Relaxed point defects in Cu2MgSnTe4 (I-42m)

Each is one defect in a periodic cell, named by the atoms that it adds and removes. Nearby atoms may have rearranged, and its site needn't be the most stable one. Unless it was free, the lattice is the bulk crystal's, which may come from another functional.

One interstitial H atom (Cu12HMg6Sn6Te24, charge +1), loosely relaxed in r2SCAN+rVV10:
49
Lattice="3.0986 -9.2959 -6.1495 3.0986 9.2959 -6.1495 9.2959 -3.0986 6.1495" pbc="T T T"
Cu 6.194 -3.108 -9.235
Cu 9.357 -0.063 -9.132
Cu 5.896 3.363 -8.899
Te 4.628 -4.651 -7.908
Te 7.735 -1.577 -7.86
Te 4.602 1.488 -7.844
Sn 6.315 -6.101 -6.252
Mg 3.128 -3.06 -6.184
Mg 9.314 -3.091 -6.136
Sn 6.238 0.008 -6.121
Sn 12.388 -0.023 -6.138
Mg 9.318 3.092 -6.122
Sn 6.187 6.205 -6.117
Te 4.858 -7.975 -4.643
Te 13.938 -4.659 -4.418
Te 7.76 -4.632 -4.388
Te 4.651 -1.538 -4.427
Te 10.839 -1.541 -4.399
Te 7.773 1.565 -4.401
Te 4.644 4.634 -4.415
H 3.884 -6.757 -3.806
Cu 9.296 -6.213 -3.082
Cu 6.194 -3.08 -3.087
Cu 12.369 -3.126 -3.101
Cu 3.088 -0.003 -3.096
Cu 9.291 0.002 -3.057
Cu 6.212 3.103 -3.08
Cu 12.39 3.108 -3.065
Cu 9.287 6.182 -3.071
Te 10.823 -10.825 -1.761
Te 4.666 1.527 -1.767
Te 7.76 -7.738 -1.701
Te 10.828 -4.659 -1.737
Te 4.684 -4.623 -1.681
Te 1.569 -1.562 -1.738
Te 7.751 -1.56 -1.727
Te 10.848 1.548 -1.727
Te 7.741 4.651 -1.717
Mg 12.269 6.105 -0.113
Sn 9.3 -3.105 0.004
Mg 6.21 -0.004 -0.017
Mg 12.378 0.005 0.004
Sn 9.293 3.09 -0.005
Te 10.833 -7.686 1.672
Te 7.75 -4.641 1.741
Te 4.671 -1.548 1.726
Te 10.845 -1.548 1.726
Te 7.738 1.545 1.718
Cu 9.292 -0.004 3.044

One interstitial H atom (Cu12HMg6Sn6Te24, charge -1), relaxed in r2SCAN+rVV10:
49
Lattice="3.0986 -9.2959 -6.1495 3.0986 9.2959 -6.1495 9.2959 -3.0986 6.1495" pbc="T T T"
Cu 6.202 -3.084 -9.225
Cu 9.302 -0.041 -9.24
Cu 6.145 3.044 -9.194
Te 4.621 -4.689 -7.942
Te 7.753 -1.567 -7.85
Te 4.522 1.644 -7.774
Mg 9.357 -3.223 -6.263
Sn 6.143 -6.211 -6.154
Sn 6.152 0.025 -6.197
Sn 12.384 -0.03 -6.169
Mg 9.268 3.081 -6.161
Sn 6.191 6.168 -6.136
Te 7.699 -4.617 -4.471
Te 10.802 -1.605 -4.503
Te 4.595 -1.545 -4.478
Te 7.673 1.567 -4.454
Te 4.619 -7.782 -4.408
Te 13.951 -4.583 -4.36
Te 4.686 4.636 -4.374
Cu 9.222 -0.052 -3.239
Cu 9.212 -6.17 -3.114
Cu 6.145 -3.086 -3.11
Cu 3.049 -0.006 -3.105
Cu 12.372 -3.026 -3.045
Cu 6.238 3.11 -2.97
Cu 9.219 6.083 -3.007
Te 10.877 1.497 -2.054
Te 10.796 -4.638 -1.782
Te 7.708 -1.531 -1.774
Te 10.804 -10.925 -1.714
Te 7.725 -7.758 -1.734
Te 4.628 -4.665 -1.747
Te 1.534 -1.585 -1.738
Te 4.598 1.534 -1.736
Te 7.897 4.44 -1.563
Mg 12.394 -6.186 -0.11
Sn 9.254 -3.093 -0.043
Mg 6.158 -0.014 -0.018
Mg 12.382 6.153 0.004
Mg 12.146 0.255 0.083
Sn 9.702 2.684 0.209
H 10.849 1.535 1.099
Te 10.918 -7.771 1.634
Te 7.72 -4.643 1.687
Te 4.668 -1.597 1.733
Te 10.775 -1.566 1.717
Te 7.645 1.521 1.737
Cu 9.368 -6.183 2.905
Cu 9.183 -0.046 3.075

One Mg vacancy (Cu16Mg7Sn8Te32), relaxed in r2SCAN+rVV10:
63
Lattice="-12.3945 0 0 0 -12.3945 0 18.5917 18.5917 12.2989" pbc="T T T"
Mg -6.197 -6.197 0.001
Sn -9.362 -9.362 0.059
Sn -3.033 -3.033 0.059
Te -1.41 -1.41 1.581
Te 1.41 1.41 1.581
Te -7.755 -7.755 1.72
Te -1.549 -7.771 1.711
Te -4.639 -4.639 1.72
Te 1.549 -4.623 1.711
Te -7.771 -1.549 1.711
Te -4.623 1.549 1.711
Cu -0.054 -3.033 3.003
Cu -3.033 -0.054 3.003
Cu 3.033 0.054 3.003
Cu 0.054 3.033 3.003
Cu -3.09 -6.202 3.061
Cu 3.09 -6.193 3.061
Cu -6.202 -3.09 3.061
Cu -6.193 3.09 3.061
Te -1.537 -4.628 4.389
Te 4.642 -4.642 4.418
Te 1.552 -1.552 4.41
Te -4.628 -1.537 4.389
Te 4.628 1.537 4.389
Te -1.552 1.552 4.41
Te -4.642 4.642 4.418
Te 1.537 4.628 4.389
Mg -3.102 -3.102 6.128
Sn 0 0 6.139
Sn 6.197 0 6.148
Mg 3.102 3.102 6.128
Sn 0 6.197 6.148
Mg 9.3 3.095 6.165
Sn 6.197 6.197 6.156
Mg 3.095 9.3 6.165
Te 1.555 1.555 7.876
Te 7.735 1.57 7.906
Te 4.644 4.644 7.883
Te 10.824 4.66 7.906
Te 1.57 7.735 7.906
Te 7.75 7.75 7.883
Te 4.66 10.824 7.906
Te 10.839 10.839 7.876
Cu 12.398 3.106 9.234
Cu 12.391 9.288 9.234
Cu 3.106 12.398 9.234
Cu 9.288 12.391 9.234
Cu 6.25 3.166 9.29
Cu 9.229 6.145 9.29
Cu 3.166 6.25 9.29
Cu 6.145 9.229 9.29
Te 13.968 4.648 10.582
Te 10.821 7.747 10.582
Te 7.747 10.821 10.582
Te 13.951 10.838 10.577
Te 4.648 13.968 10.582
Te 10.838 13.951 10.577
Te 7.607 4.788 10.713
Te 4.788 7.607 10.713
Sn 15.559 9.23 12.234
Sn 9.23 15.559 12.234
Mg 12.394 6.197 12.296
Mg 6.197 12.394 12.296

One interstitial Cl atom (ClCu12Mg6Sn6Te24, charge -1), relaxed in r2SCAN+rVV10:
49
Lattice="3.0986 -9.2959 -6.1495 3.0986 9.2959 -6.1495 9.2959 -3.0986 6.1495" pbc="T T T"
Cu 6.18 -3.088 -9.246
Cu 9.317 -0.02 -9.187
Cu 6.192 3.084 -9.204
Te 7.707 -1.529 -7.867
Te 4.58 1.623 -7.832
Te 4.657 -4.654 -7.718
Mg 3.114 -9.261 -6.159
Mg 9.265 -3.088 -6.187
Sn 6.137 0.026 -6.159
Sn 6.221 -6.204 -6.067
Mg 3.08 -3.087 -6.103
Sn 12.413 -0.034 -6.14
Mg 9.265 3.073 -6.129
Te 10.812 -1.57 -4.452
Te 4.655 -7.764 -4.376
Te 7.792 -4.632 -4.4
Te 13.934 -4.492 -4.408
Te 4.67 -1.577 -4.404
Te 7.702 1.532 -4.433
Te 4.83 4.668 -4.398
Cu 9.238 -0.047 -3.169
Cu 6.231 -3.115 -3.07
Cu 9.258 -6.223 -3.044
Cu 12.366 -3.035 -3.042
Cu 3.109 -0.106 -3.025
Cu 6.262 3.088 -3.02
Te 10.759 1.592 -1.966
Te 4.602 1.57 -1.752
Te 10.875 -10.825 -1.746
Te 7.734 -7.759 -1.668
Te 4.679 -4.664 -1.737
Te 10.858 -4.684 -1.738
Te 1.557 -1.607 -1.662
Te 7.762 -1.561 -1.725
Te 7.737 4.697 -1.714
Mg 6.198 0.049 -0.071
Sn 9.279 -3.174 -0.01
Sn 3.211 -3.092 0.04
Mg 12.282 0.113 -0.01
Sn 9.339 3.104 -0.006
Cl 10.956 1.469 1.361
Te 10.85 -7.763 1.736
Te 7.701 -4.657 1.717
Te 10.851 -1.757 1.727
Te 4.714 -1.469 1.713
Te 7.644 1.564 1.702
Cu 9.316 -6.163 3.02
Cu 9.345 0.002 3.016
Cu 6.192 -3.072 3.08

One interstitial Cl atom (ClCu12Mg6Sn6Te24, charge +1), loosely relaxed in r2SCAN+rVV10:
49
Lattice="3.0986 -9.2959 -6.1495 3.0986 9.2959 -6.1495 9.2959 -3.0986 6.1495" pbc="T T T"
Cu 6.164 -3.173 -9.198
Cu 5.758 3.45 -9.007
Cu 9.554 -0.302 -8.732
Te 4.689 -4.762 -7.82
Te 7.694 -1.664 -7.756
Te 4.586 1.571 -7.804
Sn 6.475 -6.29 -6.25
Mg 3.073 -9.102 -6.076
Mg 3.157 -3.139 -6.13
Sn 6.233 0.077 -6.124
Mg 9.33 -3.079 -6.021
Cl 3.321 -6.901 -4.866
Te 5.593 -8.567 -4.726
Te 4.664 -1.509 -4.455
Te 7.886 1.57 -4.468
Te 7.749 -4.674 -4.363
Te 14.015 -4.608 -4.371
Te 10.921 -1.517 -4.36
Te 4.695 4.695 -4.43
Cu 6.344 3.159 -3.218
Cu 9.328 -6.194 -3.074
Cu 6.181 -3.073 -3.116
Cu 3.105 0.028 -3.123
Cu 12.425 -3.124 -3.039
Cu 9.345 0.014 -3.047
Cu 12.121 3.369 -3.025
Cu 9.21 6.292 -3.019
Te 4.825 1.547 -1.946
Te 10.786 -10.784 -1.756
Te 4.599 -4.61 -1.794
Te 7.803 -1.59 -1.783
Te 1.45 -1.412 -1.793
Te 7.833 -7.723 -1.651
Te 10.892 -4.694 -1.71
Te 10.811 1.626 -1.688
Te 7.708 4.71 -1.693
Mg 6.168 -6.151 -0.099
Sn 2.986 -3.058 -0.134
Mg 6.352 0.089 -0.14
Sn 9.355 -3.092 -0.022
Mg 12.371 0.072 0.029
Sn 9.321 3.202 0.038
Sn 9.361 -9.225 0.095
Te 7.563 -4.476 1.643
Te 4.67 -1.471 1.575
Te 10.833 -1.51 1.724
Te 7.779 1.595 1.718
Te 10.608 -7.386 1.795
Cu 9.285 0.018 3.075

One interstitial Cl atom (ClCu12Mg6Sn6Te24, atomic moments summing to 0.7 μB), loosely relaxed in r2SCAN+rVV10:
49
Lattice="3.0986 -9.2959 -6.1495 3.0986 9.2959 -6.1495 9.2959 -3.0986 6.1495" pbc="T T T"
Cu 6.147 -3.105 -9.236
Cu 5.802 3.406 -8.998
Cu 9.575 -0.335 -8.918
Te 4.592 -4.626 -7.868
Te 7.7 -1.597 -7.822
Te 4.559 1.571 -7.777
Sn 6.356 -6.148 -6.267
Mg 3.091 -3.039 -6.13
Mg 9.329 -3.016 -6.075
Sn 6.24 0.079 -6.133
Mg 3.065 3.163 -6.085
Mg 3.233 -9.091 -6.009
Te 5.897 -8.567 -4.973
Cl 3.169 -6.984 -4.852
Te 7.886 1.593 -4.49
Te 7.763 -4.588 -4.407
Te 13.985 -4.578 -4.419
Te 4.665 -1.481 -4.449
Te 10.904 -1.485 -4.376
Te 4.676 4.72 -4.441
Cu 6.361 3.208 -3.26
Cu 9.271 -6.169 -3.078
Cu 12.399 -3.105 -3.055
Cu 6.198 -3.033 -3.097
Cu 3.122 0.062 -3.11
Cu 9.296 0.012 -3.038
Cu 12.191 3.312 -2.94
Cu 9.406 6.032 -2.911
Te 4.783 1.694 -1.986
Te 4.637 -4.641 -1.807
Te 1.53 -1.452 -1.768
Te 10.851 -10.864 -1.736
Te 7.838 -7.804 -1.703
Te 10.814 -4.623 -1.72
Te 7.673 -1.461 -1.698
Te 10.797 1.595 -1.663
Te 7.719 4.653 -1.638
Mg 6.217 -6.207 -0.15
Sn 3.095 -3.074 -0.075
Sn 9.284 -3.009 -0.027
Mg 5.972 0.112 -0.024
Sn 9.423 -9.242 0.081
Sn 9.281 3.131 0.089
Te 7.677 -4.615 1.617
Te 7.674 1.558 1.723
Te 10.643 -7.386 1.824
Te 4.849 -1.788 1.763
Te 10.807 -1.501 1.751
Cu 9.238 0.036 3.075

One interstitial Ag atom (AgCu12Mg6Sn6Te24, charge -1), relaxed in r2SCAN+rVV10:
49
Lattice="3.0986 -9.2959 -6.1495 3.0986 9.2959 -6.1495 9.2959 -3.0986 6.1495" pbc="T T T"
Mg 6.182 -0.037 -12.268
Cu 6.183 -3.143 -9.243
Cu 9.308 -0.027 -9.226
Te 7.884 -1.715 -7.906
Te 4.709 1.504 -7.926
Te 4.677 -4.651 -7.744
Sn 6.302 -0.066 -6.221
Mg 3.19 2.905 -6.239
Sn 6.249 -6.266 -6.084
Mg 3.107 -3.071 -6.083
Sn 12.417 -0.016 -6.123
Mg 9.271 3.074 -6.08
Mg 9.271 -3.09 -6.001
Te 13.913 -4.664 -4.45
Te 4.587 4.602 -4.543
Te 4.627 -7.781 -4.39
Te 10.883 -1.555 -4.383
Te 4.679 -1.54 -4.403
Te 7.745 1.548 -4.357
Te 7.744 -4.695 -4.335
Cu 3.1 -6.166 -3.099
Cu 6.184 3.166 -3.126
Cu 9.286 -6.244 -2.983
Cu 6.176 -3.123 -3.042
Cu 12.402 -3.14 -3.045
Cu 3.143 -0.005 -3.036
Cu 9.325 -0.01 -3.039
Cu 12.375 3.083 -2.994
Te 7.394 5.086 -1.971
Te 4.689 1.592 -1.762
Te 10.874 -10.848 -1.713
Te 7.712 -7.775 -1.656
Te 4.65 -4.678 -1.688
Te 10.857 -4.679 -1.691
Te 7.794 -1.611 -1.733
Te 1.555 -1.533 -1.718
Te 10.939 1.421 -1.651
Sn 9.049 3.309 -0.319
Mg 6.307 0.059 -0.107
Sn 3.121 -3.067 0.006
Sn 9.281 -3.163 0.059
Ag 10.77 1.589 1.378
Te 4.704 -1.389 1.587
Te 10.836 -7.712 1.741
Te 7.713 1.558 1.729
Te 7.687 -4.669 1.815
Te 10.874 -1.578 1.752
Cu 6.178 -2.954 2.981
Cu 9.328 0.04 3.101

One interstitial Ag atom (AgCu12Mg6Sn6Te24, atomic moments summing to 0.7 μB), relaxed in r2SCAN+rVV10:
49
Lattice="3.0986 -9.2959 -6.1495 3.0986 9.2959 -6.1495 9.2959 -3.0986 6.1495" pbc="T T T"
Cu 6.182 -3.095 -9.231
Cu 9.276 -0.023 -9.246
Cu 6.178 3.062 -9.232
Te 4.612 -4.671 -7.96
Te 7.741 -1.568 -7.882
Te 4.634 1.54 -7.867
Sn 6.156 -6.222 -6.202
Sn 12.394 -0.022 -6.157
Mg 9.295 -3.057 -6.145
Sn 6.212 -0.003 -6.136
Mg 9.263 3.049 -6.143
Mg 3.142 3.096 -6.148
Te 7.73 -4.657 -4.497
Te 4.595 -1.589 -4.489
Te 4.628 -7.769 -4.435
Te 14.006 -4.576 -4.414
Te 10.82 -1.535 -4.387
Te 7.768 1.532 -4.373
Te 4.632 4.659 -4.426
Cu 6.067 -3.222 -3.212
Cu 12.397 -3.09 -3.096
Cu 6.209 3.122 -3.117
Cu 9.162 -6.16 -3.022
Cu 3.18 -0.091 -2.989
Cu 9.273 -0.024 -2.923
Te 10.855 -10.827 -1.791
Te 10.891 -4.732 -1.816
Te 7.629 -1.67 -1.784
Te 4.671 1.56 -1.768
Te 7.686 4.713 -1.755
Te 7.702 -7.779 -1.72
Te 4.625 -4.708 -1.72
Te 1.533 -1.555 -1.713
Te 10.919 1.603 -1.74
Mg 12.391 -6.253 -0.075
Mg 6.143 -0.021 -0.063
Sn 9.288 -3.261 -0.022
Sn 3.109 -3.109 -0.003
Ag 9.273 -0.048 -0.04
Sn 9.302 3.231 -0.013
Te 10.878 -7.764 1.694
Te 10.927 -1.632 1.728
Te 4.654 -1.53 1.706
Te 7.648 1.608 1.685
Te 7.657 -4.717 1.759
Cu 9.288 -0.004 2.879
Cu 9.387 -6.148 2.954
Cu 6.176 -3.081 3.069
Mg 9.285 -3.058 6.103

One interstitial Ag atom (AgCu32Mg16Sn16Te64, charge +1), relaxed in r2SCAN+rVV10:
129
Lattice="0 -12.3945 -12.2989 -12.3945 0 -12.2989 12.3945 0 -12.2989" pbc="T T T"
Te -1.557 -10.819 -32.462
Mg -3.086 -9.276 -30.719
Te -4.631 -10.878 -29.046
Te 1.557 -10.85 -29.027
Te -1.561 -7.728 -28.974
Cu 3.101 -12.393 -27.676
Cu 0.011 -9.3 -27.686
Cu -3.097 -6.213 -27.509
Te -1.504 -10.904 -26.372
Te -7.75 -10.881 -26.315
Te 4.652 -10.836 -26.342
Te -4.724 -7.874 -26.335
Te 1.559 -7.754 -26.341
Te -1.468 -4.556 -26.324
Mg 6.198 -12.356 -24.605
Sn -3.089 -9.449 -24.611
Sn 3.117 -9.286 -24.603
Ag -3.1 -6.228 -24.621
Mg 0.081 -6.198 -24.59
Te 1.566 -10.868 -22.895
Te -10.841 -10.838 -22.869
Te 7.753 -10.835 -22.877
Te -1.461 -7.873 -22.89
Te -7.751 -7.761 -22.871
Te 4.663 -7.74 -22.862
Te 1.567 -4.635 -22.861
Te -4.718 -4.541 -22.906
Te -4.671 -10.896 -22.835
Te -1.514 -1.504 -22.843
Cu -3.09 -6.203 -21.72
Cu 9.302 -12.367 -21.521
Cu -6.192 -9.299 -21.522
Cu 6.209 -9.295 -21.521
Cu 12.389 -9.297 -21.527
Cu 3.123 -6.183 -21.524
Cu 9.298 -6.207 -21.525
Cu 0.008 -3.095 -21.519
Cu 0.102 -9.392 -21.418
Te -1.562 -10.866 -20.17
Te -7.747 -10.847 -20.184
Te 4.647 -10.845 -20.187
Te -10.851 -7.759 -20.17
Te 7.765 -7.76 -20.17
Te -4.613 -7.727 -20.241
Te 1.579 -7.736 -20.176
Te -7.762 -4.661 -20.189
Te -1.57 -4.672 -20.244
Te 4.669 -4.646 -20.16
Te -4.625 -1.541 -20.179
Te 1.562 -1.55 -20.177
Mg -3.099 -9.271 -18.479
Mg 3.106 -9.31 -18.451
Sn -6.166 -6.196 -18.484
Sn -0.022 -6.198 -18.481
Mg -3.083 -3.124 -18.483
Sn -0.004 0 -18.46
Mg -9.287 -9.296 -18.448
Sn 6.224 -6.204 -18.438
Sn 12.382 -6.206 -18.446
Mg 3.106 -3.098 -18.445
Mg 9.298 -3.125 -18.42
Te -4.641 -10.813 -16.753
Te -1.553 -1.578 -16.752
Te 1.556 -10.845 -16.725
Te -7.72 -7.744 -16.748
Te -1.559 -7.746 -16.735
Te 4.625 -7.73 -16.728
Te -10.815 -4.672 -16.737
Te 7.775 -4.677 -16.674
Te -4.629 -4.644 -16.74
Te 1.524 -4.643 -16.749
Te -7.743 -1.564 -16.729
Te 4.652 -1.542 -16.724
Cu 6.093 -9.404 -15.501
Cu -3.099 -12.36 -15.406
Cu -6.191 -9.292 -15.386
Cu -0.002 -9.29 -15.395
Cu -9.274 -6.218 -15.382
Cu -3.097 -6.195 -15.384
Cu 3.072 -6.182 -15.388
Cu -6.185 -3.109 -15.388
Cu -0.007 -3.101 -15.382
Cu 6.206 -3.097 -15.393
Cu -3.091 -0.036 -15.394
Te 4.644 -4.641 -14.054
Te 7.722 -1.497 -14.075
Te -1.539 -10.842 -14.04
Te -4.651 -7.738 -14.039
Te 1.539 -7.74 -14.043
Te -7.727 -4.664 -14.041
Te -1.538 -4.658 -14.036
Te -4.648 -1.557 -14.035
Te 1.549 -1.555 -14.044
Te -10.839 -1.536 -14.02
Mg 0.017 -12.363 -12.305
Sn -3.092 -9.287 -12.315
Sn 3.091 -9.295 -12.318
Mg -6.183 -6.198 -12.296
Mg 0 -6.199 -12.3
Mg 6.129 -6.21 -12.318
Sn -9.278 -3.109 -12.316
Sn -3.095 -3.112 -12.308
Sn 3.089 -3.11 -12.314
Sn 9.306 -2.959 -12.318
Mg -6.198 -0.036 -12.297
Mg 0.013 -0.036 -12.295
Te -1.542 -7.744 -10.575
Te -4.646 -4.654 -10.567
Te 1.546 -4.656 -10.57
Te -7.745 -1.561 -10.568
Te -1.544 -1.563 -10.573
Te 4.64 -1.528 -10.612
Cu 3.085 -6.215 -9.232
Cu -6.192 -3.104 -9.226
Cu -0.003 -3.114 -9.221
Cu 6.12 -3.023 -9.163
Cu -9.293 -0.004 -9.233
Cu -3.097 -0.038 -9.212
Cu 3.103 -0.01 -9.226
Te -1.56 -4.65 -7.874
Te -4.635 -1.584 -7.858
Te 1.558 -1.563 -7.887
Mg 3.107 -3.099 -6.16
Sn -6.187 -0.001 -6.162
Sn 0.02 -0.006 -6.159
Sn 6.187 -0.013 -6.168
Te -1.558 -1.533 -4.436
Cu 0.101 -3.024 -3.197
Cu 3.101 -0.013 -3.1

One interstitial F atom (Cu12FMg6Sn6Te24, charge +1), loosely relaxed in r2SCAN+rVV10:
49
Lattice="3.0986 -9.2959 -6.1495 3.0986 9.2959 -6.1495 9.2959 -3.0986 6.1495" pbc="T T T"
Cu 6.19 -3.015 -9.307
Cu 9.622 -0.328 -9.003
Cu 6.073 3.206 -8.939
Te 4.585 -4.512 -7.995
Te 7.728 -1.538 -7.88
Te 4.566 1.529 -7.783
Sn 6.125 -5.996 -6.234
Sn 12.363 -0.042 -6.177
Mg 9.28 -3.074 -6.144
Sn 6.22 0.021 -6.114
Mg 9.253 3.074 -6.108
Sn 6.211 6.229 -6.084
Te 4.129 -7.29 -4.676
F 5.688 -8.775 -4.565
Te 13.936 -4.555 -4.455
Te 7.712 -4.616 -4.406
Te 4.627 -1.522 -4.422
Te 10.809 -1.517 -4.395
Te 7.692 1.589 -4.353
Te 4.644 4.676 -4.397
Cu 9.251 -6.183 -3.087
Cu 6.183 -3.061 -3.081
Cu 12.358 -3.08 -3.078
Cu 3.059 0.01 -3.101
Cu 9.258 0.031 -3.06
Cu 9.38 6.004 -3.075
Cu 12.474 3.028 -3.029
Cu 6.121 3.098 -2.989
Te 10.785 -10.819 -1.841
Te 7.726 -7.718 -1.704
Te 4.675 -4.595 -1.656
Te 10.779 -4.612 -1.747
Te 1.583 -1.564 -1.718
Te 7.697 -1.504 -1.718
Te 10.841 1.545 -1.71
Te 4.52 1.572 -1.691
Te 7.722 4.636 -1.699
Mg 12.389 -6.105 -0.055
Sn 9.253 -3.059 -0.004
Mg 6.143 0.067 -0.005
Sn 9.308 3.128 0.012
Mg 12.36 0.036 0.061
Te 10.921 -7.788 1.672
Te 7.841 -4.765 1.714
Te 4.843 -1.686 1.727
Te 10.797 -1.536 1.742
Te 7.716 1.6 1.705
Cu 9.268 0.053 3.031
Mg 9.191 -3.116 5.986

One interstitial F atom (Cu32FMg16Sn16Te64, charge -1), relaxed in r2SCAN+rVV10:
129
Lattice="0 -12.3945 -12.2989 -12.3945 0 -12.2989 12.3945 0 -12.2989" pbc="T T T"
Mg 0.006 -12.393 -36.883
Te -1.545 -10.843 -32.467
Sn 0.025 -12.358 -30.716
Sn 6.204 -12.39 -30.723
Mg 3.101 -9.286 -30.708
Te -1.536 -7.786 -29.052
Te -4.644 -10.85 -29.024
Te 1.551 -10.799 -28.961
Cu 3.101 -12.377 -27.652
Cu -6.197 -9.303 -27.676
Cu 6.188 -9.295 -27.657
Cu 0.026 -9.233 -27.596
Cu 3.039 -6.22 -27.6
Te -1.554 -4.64 -26.611
Te -7.741 -10.854 -26.326
Te -1.543 -10.851 -26.329
Te 4.635 -10.822 -26.288
Te -4.648 -7.751 -26.326
Te 1.401 -7.591 -26.17
Mg 0.004 -12.383 -24.593
Sn -9.284 -9.298 -24.593
Sn -3.102 -9.318 -24.592
Sn 3.046 -9.234 -24.617
Mg -6.18 -6.187 -24.595
Mg 6.194 -6.193 -24.588
Sn -2.887 -3.286 -24.548
Mg -0.296 -5.875 -24.424
F -1.472 -4.673 -23.524
Te -4.671 -10.86 -22.873
Te 1.57 -10.858 -22.88
Te -10.833 -10.846 -22.864
Te 7.747 -10.847 -22.871
Te 4.665 -7.759 -22.875
Te -7.73 -7.745 -22.872
Te -4.665 -4.668 -22.867
Te -1.515 -1.51 -22.856
Te -1.568 -7.825 -22.829
Te 1.646 -4.615 -22.812
Cu -9.276 -12.381 -21.503
Cu -3.103 -12.39 -21.521
Cu 9.301 -12.387 -21.526
Cu -12.389 -9.297 -21.519
Cu -6.193 -9.297 -21.508
Cu 0.024 -9.334 -21.521
Cu 6.201 -9.308 -21.524
Cu -9.287 -6.198 -21.525
Cu -3.116 -6.231 -21.513
Cu 3.14 -6.225 -21.506
Cu 9.297 -6.203 -21.524
Cu 0.055 -3.055 -21.501
Cu 6.194 -3.091 -21.515
Te -1.56 -10.831 -20.174
Te 4.65 -10.849 -20.17
Te -10.825 -7.756 -20.171
Te 1.56 -7.76 -20.18
Te 7.746 -7.753 -20.175
Te -1.529 -4.653 -20.203
Te -7.736 -4.648 -20.178
Te 4.636 -4.634 -20.166
Te -4.626 -1.565 -20.188
Te -7.748 -10.823 -20.142
Te -4.646 -7.764 -20.136
Te 1.589 -1.527 -20.121
Sn -0.004 -12.381 -18.463
Mg 9.292 -9.306 -18.459
Sn 0.002 -6.194 -18.457
Sn 6.191 -6.187 -18.458
Mg -3.067 -3.121 -18.469
Sn -6.183 -0.018 -18.456
Mg -3.1 -9.308 -18.417
Mg 3.104 -9.298 -18.446
Sn -6.219 -6.216 -18.425
Mg 3.128 -3.084 -18.404
Mg 9.305 -3.094 -18.429
Te -10.796 -4.656 -16.76
Te -4.641 -10.846 -16.688
Te 1.56 -10.849 -16.728
Te 4.65 -7.752 -16.729
Te -7.781 -7.738 -16.665
Te -1.543 -7.747 -16.716
Te 1.557 -4.651 -16.719
Te -4.637 -4.646 -16.735
Te 7.723 -4.638 -16.729
Te -7.746 -1.554 -16.72
Te -1.545 -1.553 -16.734
Te 4.665 -1.539 -16.679
Cu 9.249 -6.256 -15.475
Cu 0.01 -9.3 -15.375
Cu -3.099 -6.197 -15.374
Cu 3.103 -6.205 -15.374
Cu -6.191 -3.11 -15.378
Cu 0.002 -3.099 -15.376
Cu -9.3 -0.01 -15.368
Cu -3.092 -0.01 -15.379
Cu 6.235 -3.072 -15.324
Cu 9.277 -0.023 -15.327
Te -1.534 -10.85 -14.026
Te -4.648 -7.741 -14.015
Te 1.552 -7.747 -14.018
Te -7.74 -4.653 -14.024
Te -1.538 -4.655 -14.021
Te 4.66 -4.655 -14.033
Te -10.85 -1.558 -14.015
Te -4.647 -1.553 -14.03
Te 1.546 -1.547 -14.02
Te 7.806 -1.596 -13.934
Sn -3.09 -9.304 -12.3
Mg 0.011 -6.196 -12.291
Sn -9.261 -3.086 -12.283
Sn -3.094 -3.1 -12.299
Sn 3.113 -3.101 -12.305
Mg -6.187 0.001 -12.306
Mg 6.23 -0.02 -12.321
Te -1.54 -7.746 -10.573
Te -4.649 -4.643 -10.565
Te 1.556 -4.647 -10.573
Te -7.718 -1.513 -10.569
Te -1.547 -1.543 -10.57
Te 4.661 -1.547 -10.578
Cu 0.004 -3.097 -9.225
Cu 6.203 -3.105 -9.239
Cu 3.114 -0.009 -9.231
Te -1.556 -4.64 -7.874
Te -4.638 -1.551 -7.858
Te 1.559 -1.546 -7.879
Sn 0.006 -6.199 -6.16
Mg 3.122 -3.092 -6.168
Te -1.552 -1.513 -4.429
Cu 0.058 -3.056 -3.182

One interstitial Li atom (Cu12LiMg6Sn6Te24, charge -1, atomic moments summing to 1.3 μB), relaxed in r2SCAN+rVV10:
49
Lattice="3.0986 -9.2959 -6.1495 3.0986 9.2959 -6.1495 9.2959 -3.0986 6.1495" pbc="T T T"
Cu 6.212 -3.066 -9.191
Te 4.629 -4.64 -7.925
Te 4.67 1.588 -7.855
Te 7.8 -1.564 -7.84
Sn 6.19 -6.176 -6.182
Sn 6.214 -0.005 -6.155
Mg 9.285 -3.077 -6.087
Mg 3.198 3.062 -6.086
Mg 9.278 3.086 -6.115
Te 4.608 -1.556 -4.462
Te 4.653 -7.741 -4.433
Te 7.74 -4.649 -4.406
Te 14.062 -4.549 -4.395
Te 10.856 -1.541 -4.399
Te 7.748 1.554 -4.403
Te 4.642 4.683 -4.408
Cu 6.197 -9.275 -3.059
Cu 3.118 -6.188 -3.081
Cu 9.279 -6.214 -3.078
Cu 6.147 -3.104 -3.121
Cu 12.452 -3.057 -3.086
Cu 3.104 -0.027 -3.06
Cu 6.202 3.123 -3.096
Cu 9.256 6.235 -3.051
Cu 9.298 0.006 -3.04
Te 10.989 -4.761 -1.854
Te 4.632 1.569 -1.776
Te 10.85 -10.837 -1.741
Te 7.737 -7.726 -1.7
Te 4.665 -4.656 -1.713
Te 1.543 -1.563 -1.731
Te 7.661 -1.506 -1.745
Te 10.943 1.452 -1.68
Te 7.626 4.759 -1.74
Sn 9.252 -3.318 -0.064
Mg 6.077 0.009 -0.057
Sn 9.301 -9.297 0.003
Mg 12.411 -6.225 -0.042
Sn 3.111 -3.093 0.008
Mg 0.028 0.034 -0.032
Li 9.284 -0.046 -0.012
Sn 9.324 3.231 -0.028
Te 10.877 -7.741 1.707
Te 10.842 -1.593 1.683
Te 4.642 -1.51 1.725
Te 7.685 1.5 1.653
Te 7.639 -4.742 1.854
Cu 9.291 -0.005 3.002
Cu 9.326 -6.232 3.069
